Relaxed surfaces of In2Te2Se (Cc)

Miller indices refer to the conventional cell with roughly a = 7.6 Å, b = 13.2 Å, c = 7.7 Å, beta = 109.0°. A slab's termination, or an adsorbate's site, needn't be the most stable one. Unless it was free, the lattice is the bulk crystal's, which may come from another functional.

A (001) slab (16 In, 8 Se and 16 Te atoms), relaxed in r2SCAN+rVV10 with the first 16 atoms held:
40
Lattice="7.4164 0 0 -0.0582 12.8791 0 0 0 28.6196" pbc="T T F"
Se 3.455 4.744 13.302
Se 7.134 11.184 13.302
Te 7.234 2.256 13.521
Te 3.496 8.696 13.521
Te 3.136 0.289 13.59
Te 6.815 6.729 13.59
In 4.539 2.67 14.277
In 1.133 4.629 14.343
In 0.801 9.109 14.277
In 4.812 11.068 14.343
Se 0.954 0.439 16.855
Se 4.633 6.878 16.855
Te 4.919 2.363 17.074
Te 1.243 4.945 17.143
Te 1.181 8.802 17.074
Te 4.922 11.384 17.143
In 7.121 6.422 7.64
In 3.384 12.862 7.64
Te 2.504 2.535 9.647
Te 6.183 8.974 9.647
Te 6.137 0.126 9.778
Te 2.4 6.566 9.778
Se 5.969 4.709 9.889
Se 2.232 11.149 9.889
In 7.273 2.562 10.514
In 3.535 9.001 10.514
In 3.613 0.297 10.853
In 7.292 6.736 10.853
In 2.223 2.412 17.934
In 5.936 4.908 17.924
In 5.902 8.851 17.934
In 2.199 11.348 17.924
In 6.688 0.162 19.368
In 2.95 6.602 19.368
Te 2.037 2.352 20.727
Te 6.279 5.33 20.672
Te 5.716 8.791 20.727
Te 2.541 11.769 20.672
Se 6.916 2.775 20.814
Se 3.179 9.215 20.814

A (010) slab (12 In, 6 Se and 12 Te atoms), relaxed in r2SCAN+rVV10 with the first 12 atoms held:
30
Lattice="7.4455 0 0 2.5082 7.1066 0 0 0 31.6344" pbc="T T F"
Te 5.442 0.772 11.636
Te 6.696 4.325 13.584
Se 1.393 0.991 13.655
In 3.731 0.017 13.759
Te 2.618 4.257 15.467
In 2.836 7.057 15.721
In 5.305 3.503 15.913
Te 5.086 0.703 16.167
In 1.263 3.57 17.876
Te 1.719 0.772 18.05
Se 6.37 4.544 17.979
Te 2.973 4.325 19.999
Te 2.855 4.203 6.962
Se 5.213 0.97 7.309
In 9.801 6.731 7.752
Te 6.36 4.225 9.023
In 6.556 7.004 9.332
In 1.656 3.537 9.385
Te 1.415 0.738 9.797
In 4.996 3.577 11.436
Se 2.638 4.506 11.538
Se 5.106 0.952 20.096
In 0.019 0.024 20.198
Te 6.391 4.291 21.837
In 6.633 7.09 22.25
In 1.58 3.45 22.302
Te 1.383 0.672 22.611
In 4.825 3.178 23.882
Se 2.744 4.523 24.325
Te 5.323 0.649 24.672
